Relaxed structures from a DFT study of the reaction Ga(CH3)3(g) → Ga(CH3)2* + CH3* (dissociative adsorption; the two halves go to the two atoms of one dimer) at whichever two nearby dimer atoms give the lowest path (bare Ge and bare Ge) on clean Ge(001)-2×1

They can include metastable forms and reference structures, such as a clean host or a free molecule. Learned potentials proposed many of the starting structures, and made any amorphous part.

A slab (C3GaGe112H41), relaxed in r2SCAN+rVV10 with the first 64 atoms held:
157
Lattice="16.001 0 0 0 16.001 0 0 0 27.5" pbc="T T F"
H 2 0.829 6
H 6 0.829 6
H 10.001 0.829 6
H 14.001 0.829 6
H 2 3.171 6
H 6 3.171 6
H 10.001 3.171 6
H 14.001 3.171 6
H 2 4.829 6
H 6 4.829 6
H 10.001 4.829 6
H 14.001 4.829 6
H 2 7.171 6
H 6 7.171 6
H 10.001 7.171 6
H 14.001 7.171 6
H 2 8.83 6
H 6 8.83 6
H 10.001 8.83 6
H 14.001 8.83 6
H 2 11.172 6
H 6 11.172 6
H 10.001 11.172 6
H 14.001 11.172 6
H 2 12.83 6
H 6 12.83 6
H 10.001 12.83 6
H 14.001 12.83 6
H 2 15.172 6
H 6 15.172 6
H 10.001 15.172 6
H 14.001 15.172 6
Ge 2 2 7
Ge 6 2 7
Ge 10.001 2 7
Ge 14.001 2 7
Ge 2 6 7
Ge 6 6 7
Ge 10.001 6 7
Ge 14.001 6 7
Ge 2 10.001 7
Ge 6 10.001 7
Ge 10.001 10.001 7
Ge 14.001 10.001 7
Ge 2 14.001 7
Ge 6 14.001 7
Ge 10.001 14.001 7
Ge 14.001 14.001 7
Ge 0 2 8.414
Ge 4 2 8.414
Ge 8.001 2 8.414
Ge 12.001 2 8.414
Ge 0 6 8.414
Ge 4 6 8.414
Ge 8.001 6 8.414
Ge 12.001 6 8.414
Ge 0 10.001 8.414
Ge 4 10.001 8.414
Ge 8.001 10.001 8.414
Ge 12.001 10.001 8.414
Ge 0 14.001 8.414
Ge 4 14.001 8.414
Ge 8.001 14.001 8.414
Ge 12.001 14.001 8.414
Ge 4.045 0.002 9.821
Ge 7.978 -0.001 9.826
Ge 12.078 -0.001 9.826
Ge 15.994 0.003 9.821
Ge 4.008 4 9.82
Ge 7.933 4 9.825
Ge 12.019 4 9.833
Ge 15.942 4.001 9.823
Ge 4.045 7.999 9.822
Ge 7.977 8.002 9.826
Ge 12.076 8.001 9.827
Ge 15.993 7.998 9.821
Ge 4 12 9.822
Ge 7.929 12.001 9.82
Ge 12.034 12 9.824
Ge 15.949 12.001 9.823
Ge 10.038 0.009 11.132
Ge 1.971 4 11.146
Ge 9.964 4 11.149
Ge 10.036 7.994 11.135
Ge 9.976 11.999 11.118
Ge 2.019 8.01 11.158
Ge 1.965 12 11.158
Ge 2.021 15.992 11.158
Ge 6.014 0.003 11.319
Ge 5.964 4 11.325
Ge 13.98 4 11.338
Ge 6.014 7.998 11.321
Ge 14.045 8.003 11.336
Ge 5.962 12 11.32
Ge 13.988 12 11.337
Ge 14.046 15.997 11.336
Ge 2 2.003 12.532
Ge 10.006 1.995 12.543
Ge 2 5.998 12.529
Ge 10.006 6.006 12.541
Ge 2.018 9.999 12.539
Ge 10.003 10.008 12.511
Ge 2.02 14.002 12.538
Ge 10.01 13.995 12.501
Ge 5.978 2 12.783
Ge 14.031 1.997 12.798
Ge 5.977 6 12.785
Ge 14.032 6.002 12.799
Ge 5.922 9.996 12.773
Ge 14.062 10.003 12.805
Ge 5.923 14.006 12.771
Ge 14.062 13.997 12.806
Ge 8.044 10.028 14.044
Ge 8.051 13.967 14.028
Ge 3.905 1.864 14.135
Ge 11.933 1.878 14.125
Ge 0.112 2.123 14.148
Ge 8.066 2.138 14.12
Ge 0.114 5.877 14.146
Ge 8.067 5.857 14.119
Ge 3.903 6.137 14.134
Ge 11.933 6.123 14.123
Ge 11.935 9.841 14.097
Ge 3.857 9.953 14.13
Ge 3.86 14.048 14.13
Ge 11.934 14.162 14.095
Ge 0.139 10.168 14.171
Ge 0.141 13.833 14.169
Ge 8.99 0.034 14.924
Ge 3.019 4 14.922
Ge 11.021 4 14.914
Ge 1.024 8.017 14.907
Ge 8.993 7.958 14.928
Ge 11.164 12.002 14.916
Ge 1.024 15.984 14.906
Ge 3.256 12.001 15.354
Ge 8.693 12 15.373
Ge 11.386 0.003 15.737
Ge 8.626 3.998 15.731
Ge 3.404 8.033 15.71
Ge 11.389 7.996 15.737
Ge 3.402 15.969 15.707
Ge 0.63 4.001 15.756
Ge 0.698 12.002 15.835
H 5.421 11.929 16.622
C 4.39 11.998 16.992
H 6.751 14.474 17.507
H 4.181 11.134 17.623
Ga 7.722 12.137 17.631
H 4.268 12.92 17.561
H 7.048 9.697 17.892
C 7.412 13.973 18.218
H 8.357 14.522 18.236
C 7.466 10.445 18.568
H 8.433 10.074 18.918
H 6.959 14.016 19.209
H 6.804 10.56 19.426

A slab (C3GaGe112H41), relaxed in r2SCAN+rVV10 with the first 64 atoms held:
157
Lattice="16.001 0 0 0 16.001 0 0 0 27.5" pbc="T T F"
H 2 0.829 6
H 6 0.829 6
H 10.001 0.829 6
H 14.001 0.829 6
H 2 3.171 6
H 6 3.171 6
H 10.001 3.171 6
H 14.001 3.171 6
H 2 4.829 6
H 6 4.829 6
H 10.001 4.829 6
H 14.001 4.829 6
H 2 7.171 6
H 6 7.171 6
H 10.001 7.171 6
H 14.001 7.171 6
H 2 8.83 6
H 6 8.83 6
H 10.001 8.83 6
H 14.001 8.83 6
H 2 11.172 6
H 6 11.172 6
H 10.001 11.172 6
H 14.001 11.172 6
H 2 12.83 6
H 6 12.83 6
H 10.001 12.83 6
H 14.001 12.83 6
H 2 15.172 6
H 6 15.172 6
H 10.001 15.172 6
H 14.001 15.172 6
Ge 2 2 7
Ge 6 2 7
Ge 10.001 2 7
Ge 14.001 2 7
Ge 2 6 7
Ge 6 6 7
Ge 10.001 6 7
Ge 14.001 6 7
Ge 2 10.001 7
Ge 6 10.001 7
Ge 10.001 10.001 7
Ge 14.001 10.001 7
Ge 2 14.001 7
Ge 6 14.001 7
Ge 10.001 14.001 7
Ge 14.001 14.001 7
Ge 0 2 8.414
Ge 4 2 8.414
Ge 8.001 2 8.414
Ge 12.001 2 8.414
Ge 0 6 8.414
Ge 4 6 8.414
Ge 8.001 6 8.414
Ge 12.001 6 8.414
Ge 0 10.001 8.414
Ge 4 10.001 8.414
Ge 8.001 10.001 8.414
Ge 12.001 10.001 8.414
Ge 0 14.001 8.414
Ge 4 14.001 8.414
Ge 8.001 14.001 8.414
Ge 12.001 14.001 8.414
Ge 4.046 0.002 9.822
Ge 7.979 -0.001 9.826
Ge 12.076 -0.001 9.826
Ge 15.993 0.003 9.822
Ge 4.009 4 9.82
Ge 7.934 4 9.825
Ge 12.018 4 9.832
Ge 15.941 4 9.822
Ge 4.046 7.998 9.822
Ge 7.978 8.002 9.826
Ge 12.076 8.001 9.826
Ge 15.993 7.998 9.821
Ge 4 12 9.823
Ge 7.93 12.001 9.82
Ge 12.034 12 9.824
Ge 15.949 12.001 9.822
Ge 10.038 0.01 11.134
Ge 1.97 3.999 11.144
Ge 9.964 3.999 11.149
Ge 10.037 7.992 11.134
Ge 9.976 12.001 11.119
Ge 2.021 8.011 11.157
Ge 1.965 12 11.158
Ge 2.021 15.991 11.157
Ge 6.014 0.002 11.32
Ge 5.965 4 11.326
Ge 13.978 3.999 11.337
Ge 6.014 7.998 11.321
Ge 14.044 8.003 11.335
Ge 5.963 12.001 11.321
Ge 13.987 12.001 11.336
Ge 14.044 15.998 11.336
Ge 1.999 2.003 12.53
Ge 10.006 1.995 12.545
Ge 1.999 5.997 12.527
Ge 10.007 6.005 12.542
Ge 2.02 9.999 12.539
Ge 10.005 10.007 12.507
Ge 2.02 14.001 12.537
Ge 10.008 13.996 12.506
Ge 5.982 1.999 12.784
Ge 14.025 1.998 12.798
Ge 5.98 6 12.785
Ge 14.029 6.002 12.798
Ge 5.923 9.995 12.773
Ge 14.062 10.003 12.803
Ge 5.925 14.006 12.774
Ge 14.059 13.998 12.806
Ge 8.047 10.026 14.039
Ge 8.05 13.967 14.036
Ge 3.906 1.867 14.131
Ge 11.93 1.877 14.13
Ge 0.108 2.124 14.144
Ge 8.068 2.137 14.122
Ge 0.112 5.877 14.143
Ge 8.068 5.855 14.121
Ge 3.903 6.137 14.132
Ge 11.932 6.121 14.126
Ge 11.936 9.842 14.095
Ge 3.859 9.956 14.13
Ge 3.859 14.048 14.13
Ge 11.934 14.164 14.099
Ge 0.139 10.168 14.169
Ge 0.139 13.833 14.166
Ge 8.99 0.033 14.933
Ge 3.017 4.001 14.919
Ge 11.018 4 14.919
Ge 1.023 8.017 14.903
Ge 8.993 7.958 14.927
Ge 11.164 12.001 14.914
Ge 1.019 15.986 14.901
Ge 3.255 12.003 15.356
Ge 8.694 11.997 15.372
Ge 11.389 0.003 15.745
Ge 8.623 3.997 15.736
Ge 3.401 8.033 15.705
Ge 11.389 7.997 15.735
Ge 3.397 15.972 15.701
Ge 0.628 4 15.752
Ge 0.696 12.002 15.831
H 5.412 11.959 16.648
C 4.373 11.998 17.003
H 4.175 11.118 17.615
Ga 7.755 12.057 17.645
H 4.224 12.906 17.587
H 6.969 14.472 17.649
H 6.917 9.66 17.76
C 7.515 13.855 18.365
C 7.43 10.317 18.465
H 8.492 14.32 18.524
H 8.383 9.85 18.721
H 6.972 13.845 19.31
H 6.828 10.406 19.369

A slab (C3GaGe112H41), relaxed in r2SCAN+rVV10 with the first 64 atoms held:
157
Lattice="16.001 0 0 0 16.001 0 0 0 27.5" pbc="T T F"
H 2 0.829 6
H 6 0.829 6
H 10.001 0.829 6
H 14.001 0.829 6
H 2 3.171 6
H 6 3.171 6
H 10.001 3.171 6
H 14.001 3.171 6
H 2 4.829 6
H 6 4.829 6
H 10.001 4.829 6
H 14.001 4.829 6
H 2 7.171 6
H 6 7.171 6
H 10.001 7.171 6
H 14.001 7.171 6
H 2 8.83 6
H 6 8.83 6
H 10.001 8.83 6
H 14.001 8.83 6
H 2 11.172 6
H 6 11.172 6
H 10.001 11.172 6
H 14.001 11.172 6
H 2 12.83 6
H 6 12.83 6
H 10.001 12.83 6
H 14.001 12.83 6
H 2 15.172 6
H 6 15.172 6
H 10.001 15.172 6
H 14.001 15.172 6
Ge 2 2 7
Ge 6 2 7
Ge 10.001 2 7
Ge 14.001 2 7
Ge 2 6 7
Ge 6 6 7
Ge 10.001 6 7
Ge 14.001 6 7
Ge 2 10.001 7
Ge 6 10.001 7
Ge 10.001 10.001 7
Ge 14.001 10.001 7
Ge 2 14.001 7
Ge 6 14.001 7
Ge 10.001 14.001 7
Ge 14.001 14.001 7
Ge 0 2 8.414
Ge 4 2 8.414
Ge 8.001 2 8.414
Ge 12.001 2 8.414
Ge 0 6 8.414
Ge 4 6 8.414
Ge 8.001 6 8.414
Ge 12.001 6 8.414
Ge 0 10.001 8.414
Ge 4 10.001 8.414
Ge 8.001 10.001 8.414
Ge 12.001 10.001 8.414
Ge 0 14.001 8.414
Ge 4 14.001 8.414
Ge 8.001 14.001 8.414
Ge 12.001 14.001 8.414
Ge 4.056 0.002 9.819
Ge 7.982 -0.001 9.821
Ge 12.063 0 9.822
Ge 15.986 0.001 9.823
Ge 4.015 4.002 9.829
Ge 7.942 4 9.828
Ge 12.008 3.997 9.828
Ge 15.933 4.001 9.826
Ge 4.066 7.998 9.822
Ge 7.993 8.003 9.831
Ge 12.063 8 9.823
Ge 15.987 7.999 9.825
Ge 4.013 12 9.822
Ge 7.945 12.001 9.82
Ge 12.024 12.003 9.818
Ge 15.938 12 9.823
Ge 2.028 0.002 11.144
Ge 10.028 0.004 11.139
Ge 1.965 4.002 11.145
Ge 2.034 7.996 11.141
Ge 1.968 11.999 11.143
Ge 9.984 11.982 11.133
Ge 9.969 4.011 11.159
Ge 10.043 7.983 11.155
Ge 6.021 0.015 11.319
Ge 14.03 0.007 11.328
Ge 5.973 4.017 11.335
Ge 13.965 4.007 11.333
Ge 6.028 7.99 11.328
Ge 14.03 7.993 11.327
Ge 5.974 11.992 11.319
Ge 13.972 11.996 11.331
Ge 1.996 2.001 12.535
Ge 10.001 1.993 12.538
Ge 1.997 6.001 12.539
Ge 1.995 9.997 12.529
Ge 9.992 10.001 12.52
Ge 1.994 14 12.529
Ge 10.001 13.988 12.501
Ge 9.968 5.995 12.557
Ge 5.991 2.01 12.786
Ge 13.994 2.005 12.793
Ge 6.028 6.006 12.817
Ge 13.973 6.003 12.804
Ge 5.997 9.996 12.777
Ge 13.994 9.992 12.79
Ge 5.961 14.006 12.757
Ge 14.01 14.005 12.782
Ge 3.908 1.88 14.128
Ge 11.906 1.896 14.135
Ge 0.081 2.131 14.131
Ge 8.071 2.176 14.129
Ge 0.075 5.87 14.126
Ge 3.921 6.136 14.126
Ge 11.885 6.16 14.145
Ge 11.905 9.802 14.125
Ge 3.911 9.867 14.113
Ge 8.107 9.959 14.059
Ge 0.084 10.125 14.125
Ge 0.089 13.87 14.131
Ge 8.061 13.982 14.055
Ge 3.899 14.132 14.126
Ge 11.911 14.157 14.099
Ge 8.12 5.967 14.151
Ge 0.985 0.003 14.915
Ge 8.993 0.068 14.926
Ge 3.011 4.013 14.916
Ge 10.987 4.029 14.907
Ge 0.981 7.996 14.917
Ge 3.017 11.993 14.916
Ge 11.166 11.981 14.892
Ge 8.717 11.989 15.343
Ge 8.786 8 15.381
Ge 3.377 0.004 15.742
Ge 11.386 0.009 15.735
Ge 0.62 4.004 15.741
Ge 8.609 4.047 15.717
Ge 3.375 8.005 15.735
Ge 0.621 11.994 15.745
Ge 11.338 7.997 15.79
H 5.391 10.926 16.931
H 5.458 12.691 16.877
H 6.796 8.249 16.997
C 7.869 8.105 17.135
Ga 7.713 11.716 17.544
C 5.756 11.814 17.457
H 8.034 7.185 17.697
H 8.282 8.933 17.717
H 5.289 11.853 18.441
H 9.691 10.804 18.883
C 8.806 11.391 19.129
H 9.147 12.356 19.515
H 8.241 10.888 19.914

A slab (C3GaGe112H41), relaxed in r2SCAN+rVV10 with the first 64 atoms held:
157
Lattice="16.001 0 0 0 16.001 0 0 0 27.5" pbc="T T F"
H 2 0.829 6
H 6 0.829 6
H 10.001 0.829 6
H 14.001 0.829 6
H 2 3.171 6
H 6 3.171 6
H 10.001 3.171 6
H 14.001 3.171 6
H 2 4.829 6
H 6 4.829 6
H 10.001 4.829 6
H 14.001 4.829 6
H 2 7.171 6
H 6 7.171 6
H 10.001 7.171 6
H 14.001 7.171 6
H 2 8.83 6
H 6 8.83 6
H 10.001 8.83 6
H 14.001 8.83 6
H 2 11.172 6
H 6 11.172 6
H 10.001 11.172 6
H 14.001 11.172 6
H 2 12.83 6
H 6 12.83 6
H 10.001 12.83 6
H 14.001 12.83 6
H 2 15.172 6
H 6 15.172 6
H 10.001 15.172 6
H 14.001 15.172 6
Ge 2 2 7
Ge 6 2 7
Ge 10.001 2 7
Ge 14.001 2 7
Ge 2 6 7
Ge 6 6 7
Ge 10.001 6 7
Ge 14.001 6 7
Ge 2 10.001 7
Ge 6 10.001 7
Ge 10.001 10.001 7
Ge 14.001 10.001 7
Ge 2 14.001 7
Ge 6 14.001 7
Ge 10.001 14.001 7
Ge 14.001 14.001 7
Ge 0 2 8.414
Ge 4 2 8.414
Ge 8.001 2 8.414
Ge 12.001 2 8.414
Ge 0 6 8.414
Ge 4 6 8.414
Ge 8.001 6 8.414
Ge 12.001 6 8.414
Ge 0 10.001 8.414
Ge 4 10.001 8.414
Ge 8.001 10.001 8.414
Ge 12.001 10.001 8.414
Ge 0 14.001 8.414
Ge 4 14.001 8.414
Ge 8.001 14.001 8.414
Ge 12.001 14.001 8.414
Ge 4.061 0 9.823
Ge 7.99 0.003 9.822
Ge 12.06 0.001 9.825
Ge 15.983 0 9.826
Ge 4.015 4 9.827
Ge 7.939 4.001 9.825
Ge 12.012 4 9.827
Ge 15.937 4 9.824
Ge 4.06 8 9.822
Ge 7.988 7.998 9.82
Ge 12.062 7.999 9.823
Ge 15.982 8 9.823
Ge 4.011 12.001 9.823
Ge 7.95 12.001 9.821
Ge 12.019 12.001 9.822
Ge 15.933 12.001 9.824
Ge 2.03 -0.001 11.144
Ge 1.968 3.998 11.145
Ge 2.028 7.997 11.14
Ge 10.027 7.999 11.141
Ge 1.964 12 11.142
Ge 9.978 12.001 11.145
Ge 10.027 15.996 11.147
Ge 9.967 3.999 11.152
Ge 6.032 0.006 11.324
Ge 5.974 4.002 11.333
Ge 13.971 4.001 11.332
Ge 6.031 7.995 11.321
Ge 14.028 8.005 11.333
Ge 5.979 12.002 11.314
Ge 13.971 12.002 11.337
Ge 14.028 15.994 11.335
Ge 2.003 1.998 12.536
Ge 10.008 1.996 12.539
Ge 2.003 6 12.533
Ge 10.007 6.003 12.536
Ge 1.998 9.996 12.525
Ge 10.066 9.993 12.511
Ge 1.996 14 12.532
Ge 10.042 14.002 12.52
Ge 6.006 2.001 12.794
Ge 14.005 1.998 12.79
Ge 6.006 6.004 12.795
Ge 14.004 6.003 12.791
Ge 5.998 10.003 12.768
Ge 13.988 9.999 12.801
Ge 5.989 14 12.775
Ge 13.983 14.002 12.806
Ge 3.918 1.874 14.13
Ge 11.923 1.87 14.136
Ge 0.089 2.127 14.13
Ge 8.092 2.15 14.136
Ge 0.092 5.873 14.129
Ge 8.094 5.875 14.134
Ge 3.917 6.133 14.127
Ge 11.92 6.132 14.131
Ge 3.911 9.875 14.107
Ge 11.894 9.917 14.129
Ge 0.086 10.133 14.125
Ge 8.117 10.078 14.053
Ge 0.083 13.868 14.129
Ge 8.101 13.964 14.072
Ge 3.909 14.135 14.122
Ge 11.884 14.077 14.128
Ge 9.039 0.048 14.929
Ge 3.017 4.003 14.917
Ge 11.022 4.001 14.919
Ge 0.99 8.006 14.915
Ge 9.033 7.986 14.923
Ge 3.018 12.002 14.916
Ge 0.987 15.996 14.916
Ge 11.35 11.995 15.33
Ge 8.843 12.046 15.424
Ge 3.381 0.001 15.741
Ge 0.627 4 15.741
Ge 8.63 4.011 15.748
Ge 3.385 8.012 15.732
Ge 11.417 8.018 15.727
Ge 0.624 11.998 15.747
Ge 11.419 15.981 15.727
H 5.368 12.392 16.65
H 5.005 10.707 17.119
Ga 7.519 11.106 17.208
C 12.015 11.99 17.184
H 13.105 11.979 17.174
C 5.62 11.585 17.34
H 11.653 11.103 17.706
H 11.67 12.885 17.702
H 9.343 9.442 17.973
C 8.368 9.755 18.347
H 5.387 11.904 18.359
H 7.726 8.878 18.452
H 8.505 10.185 19.343

A slab (C3GaGe112H41), relaxed in r2SCAN+rVV10 with the first 64 atoms held:
157
Lattice="16.001 0 0 0 16.001 0 0 0 27.5" pbc="T T F"
H 2 0.829 6
H 6 0.829 6
H 10.001 0.829 6
H 14.001 0.829 6
H 2 3.171 6
H 6 3.171 6
H 10.001 3.171 6
H 14.001 3.171 6
H 2 4.829 6
H 6 4.829 6
H 10.001 4.829 6
H 14.001 4.829 6
H 2 7.171 6
H 6 7.171 6
H 10.001 7.171 6
H 14.001 7.171 6
H 2 8.83 6
H 6 8.83 6
H 10.001 8.83 6
H 14.001 8.83 6
H 2 11.172 6
H 6 11.172 6
H 10.001 11.172 6
H 14.001 11.172 6
H 2 12.83 6
H 6 12.83 6
H 10.001 12.83 6
H 14.001 12.83 6
H 2 15.172 6
H 6 15.172 6
H 10.001 15.172 6
H 14.001 15.172 6
Ge 2 2 7
Ge 6 2 7
Ge 10.001 2 7
Ge 14.001 2 7
Ge 2 6 7
Ge 6 6 7
Ge 10.001 6 7
Ge 14.001 6 7
Ge 2 10.001 7
Ge 6 10.001 7
Ge 10.001 10.001 7
Ge 14.001 10.001 7
Ge 2 14.001 7
Ge 6 14.001 7
Ge 10.001 14.001 7
Ge 14.001 14.001 7
Ge 0 2 8.414
Ge 4 2 8.414
Ge 8.001 2 8.414
Ge 12.001 2 8.414
Ge 0 6 8.414
Ge 4 6 8.414
Ge 8.001 6 8.414
Ge 12.001 6 8.414
Ge 0 10.001 8.414
Ge 4 10.001 8.414
Ge 8.001 10.001 8.414
Ge 12.001 10.001 8.414
Ge 0 14.001 8.414
Ge 4 14.001 8.414
Ge 8.001 14.001 8.414
Ge 12.001 14.001 8.414
Ge 4.061 0 9.823
Ge 7.99 0.003 9.822
Ge 12.061 0.001 9.825
Ge 15.984 0 9.826
Ge 4.015 4 9.827
Ge 7.94 4.001 9.825
Ge 12.012 4 9.827
Ge 15.937 4 9.824
Ge 4.061 8 9.822
Ge 7.988 7.998 9.82
Ge 12.063 7.999 9.823
Ge 15.982 8 9.823
Ge 4.012 12.001 9.823
Ge 7.95 12.001 9.82
Ge 12.018 12.002 9.822
Ge 15.933 12.001 9.824
Ge 2.03 -0.001 11.144
Ge 1.968 3.998 11.145
Ge 2.028 7.996 11.139
Ge 10.027 7.998 11.141
Ge 1.965 12 11.141
Ge 9.978 11.999 11.145
Ge 10.027 15.995 11.147
Ge 9.967 3.998 11.153
Ge 6.032 0.006 11.324
Ge 5.974 4.001 11.332
Ge 13.971 4 11.332
Ge 6.032 7.996 11.322
Ge 14.029 8.006 11.333
Ge 5.979 12.002 11.314
Ge 13.971 12.002 11.337
Ge 14.028 15.994 11.334
Ge 2.003 1.998 12.536
Ge 10.008 1.995 12.54
Ge 2.003 5.999 12.532
Ge 10.007 6.003 12.537
Ge 1.999 9.995 12.524
Ge 10.064 9.992 12.512
Ge 1.999 13.999 12.532
Ge 10.041 14.001 12.519
Ge 6.005 2.001 12.794
Ge 14.005 1.997 12.789
Ge 6.007 6.003 12.795
Ge 14.005 6.003 12.79
Ge 5.998 10.004 12.769
Ge 13.989 9.999 12.801
Ge 5.991 14 12.775
Ge 13.983 14.002 12.805
Ge 3.917 1.873 14.13
Ge 11.923 1.871 14.135
Ge 0.09 2.126 14.129
Ge 8.092 2.149 14.138
Ge 0.092 5.872 14.128
Ge 8.094 5.875 14.136
Ge 3.917 6.133 14.127
Ge 11.921 6.133 14.132
Ge 3.91 9.875 14.106
Ge 11.894 9.918 14.128
Ge 0.087 10.131 14.123
Ge 8.116 10.078 14.056
Ge 0.084 13.868 14.127
Ge 8.102 13.964 14.071
Ge 3.91 14.135 14.122
Ge 11.884 14.077 14.125
Ge 9.039 0.047 14.929
Ge 3.016 4.004 14.915
Ge 11.023 4.003 14.919
Ge 0.991 8.005 14.913
Ge 9.033 7.986 14.925
Ge 3.021 12.003 14.92
Ge 0.989 15.995 14.916
Ge 11.35 11.996 15.328
Ge 8.844 12.046 15.422
Ge 3.383 0 15.742
Ge 0.626 4 15.74
Ge 8.632 4.011 15.749
Ge 3.386 8.011 15.731
Ge 11.418 8.02 15.727
Ge 0.625 11.998 15.744
Ge 11.419 15.98 15.726
H 5.374 12.453 16.714
H 5.017 10.742 17.073
Ga 7.52 11.122 17.214
C 12.02 11.995 17.18
H 13.11 11.978 17.164
C 5.623 11.608 17.357
H 11.656 11.112 17.706
H 11.683 12.894 17.695
H 9.301 9.398 17.94
C 8.362 9.768 18.353
H 5.376 11.86 18.392
H 7.688 8.927 18.524
H 8.578 10.223 19.324

A slab (C3GaGe112H41), relaxed in r2SCAN+rVV10 with the first 64 atoms held:
157
Lattice="16.001 0 0 0 16.001 0 0 0 27.5" pbc="T T F"
H 2 0.829 6
H 6 0.829 6
H 10.001 0.829 6
H 14.001 0.829 6
H 2 3.171 6
H 6 3.171 6
H 10.001 3.171 6
H 14.001 3.171 6
H 2 4.829 6
H 6 4.829 6
H 10.001 4.829 6
H 14.001 4.829 6
H 2 7.171 6
H 6 7.171 6
H 10.001 7.171 6
H 14.001 7.171 6
H 2 8.83 6
H 6 8.83 6
H 10.001 8.83 6
H 14.001 8.83 6
H 2 11.172 6
H 6 11.172 6
H 10.001 11.172 6
H 14.001 11.172 6
H 2 12.83 6
H 6 12.83 6
H 10.001 12.83 6
H 14.001 12.83 6
H 2 15.172 6
H 6 15.172 6
H 10.001 15.172 6
H 14.001 15.172 6
Ge 2 2 7
Ge 6 2 7
Ge 10.001 2 7
Ge 14.001 2 7
Ge 2 6 7
Ge 6 6 7
Ge 10.001 6 7
Ge 14.001 6 7
Ge 2 10.001 7
Ge 6 10.001 7
Ge 10.001 10.001 7
Ge 14.001 10.001 7
Ge 2 14.001 7
Ge 6 14.001 7
Ge 10.001 14.001 7
Ge 14.001 14.001 7
Ge 0 2 8.414
Ge 4 2 8.414
Ge 8.001 2 8.414
Ge 12.001 2 8.414
Ge 0 6 8.414
Ge 4 6 8.414
Ge 8.001 6 8.414
Ge 12.001 6 8.414
Ge 0 10.001 8.414
Ge 4 10.001 8.414
Ge 8.001 10.001 8.414
Ge 12.001 10.001 8.414
Ge 0 14.001 8.414
Ge 4 14.001 8.414
Ge 8.001 14.001 8.414
Ge 12.001 14.001 8.414
Ge 4.061 0 9.824
Ge 7.989 0.003 9.822
Ge 12.059 0 9.826
Ge 15.982 0 9.826
Ge 4.015 4 9.827
Ge 7.939 4.001 9.825
Ge 12.012 4 9.827
Ge 15.937 4 9.824
Ge 4.061 8 9.822
Ge 7.988 7.998 9.82
Ge 12.063 7.999 9.823
Ge 15.983 8 9.824
Ge 4.011 12.001 9.823
Ge 7.951 12.001 9.82
Ge 12.021 11.999 9.824
Ge 15.934 12.001 9.824
Ge 2.029 0 11.143
Ge 1.968 3.998 11.145
Ge 2.028 7.997 11.14
Ge 10.028 8 11.14
Ge 1.965 11.999 11.142
Ge 9.978 12.004 11.145
Ge 10.025 15.996 11.148
Ge 9.967 3.999 11.152
Ge 6.032 0.006 11.324
Ge 5.974 4.001 11.332
Ge 13.971 4 11.332
Ge 6.031 7.996 11.321
Ge 14.029 8.005 11.333
Ge 5.979 12.003 11.314
Ge 13.973 12.002 11.339
Ge 14.027 15.994 11.335
Ge 2.002 1.998 12.536
Ge 10.007 1.996 12.54
Ge 2.004 6 12.533
Ge 10.007 6.004 12.536
Ge 2 9.996 12.526
Ge 10.065 9.994 12.509
Ge 1.997 14.001 12.53
Ge 10.039 14.003 12.523
Ge 6.005 2.001 12.794
Ge 14.004 1.998 12.791
Ge 6.006 6.003 12.794
Ge 14.005 6.003 12.791
Ge 5.998 10.004 12.768
Ge 13.99 9.999 12.801
Ge 5.99 14 12.776
Ge 13.982 14.002 12.807
Ge 3.917 1.873 14.13
Ge 11.921 1.87 14.136
Ge 0.089 2.127 14.13
Ge 8.092 2.147 14.137
Ge 0.093 5.873 14.129
Ge 8.094 5.874 14.134
Ge 3.918 6.134 14.128
Ge 11.921 6.133 14.132
Ge 3.912 9.876 14.109
Ge 11.894 9.918 14.127
Ge 0.088 10.132 14.125
Ge 8.117 10.077 14.051
Ge 0.084 13.869 14.127
Ge 8.099 13.961 14.077
Ge 3.908 14.135 14.119
Ge 11.882 14.078 14.129
Ge 9.038 0.046 14.934
Ge 3.017 4.004 14.916
Ge 11.022 4.003 14.919
Ge 0.992 8.005 14.916
Ge 9.032 7.985 14.922
Ge 3.02 12.003 14.919
Ge 0.989 15.996 14.916
Ge 11.348 11.994 15.33
Ge 8.84 12.041 15.426
Ge 3.382 -0.001 15.741
Ge 0.628 4 15.741
Ge 8.63 4.011 15.747
Ge 3.388 8.011 15.734
Ge 11.416 8.021 15.726
Ge 0.625 11.999 15.746
Ge 11.418 15.982 15.729
H 5.358 12.441 16.634
H 4.968 10.778 17.158
Ga 7.488 11.114 17.196
C 12.019 11.986 17.181
H 13.11 11.973 17.165
C 5.605 11.648 17.341
H 11.659 11.098 17.701
H 11.68 12.88 17.703
H 9.255 9.384 17.959
C 8.277 9.712 18.314
H 7.611 8.849 18.377
H 5.4 12.002 18.354
H 8.398 10.109 19.326
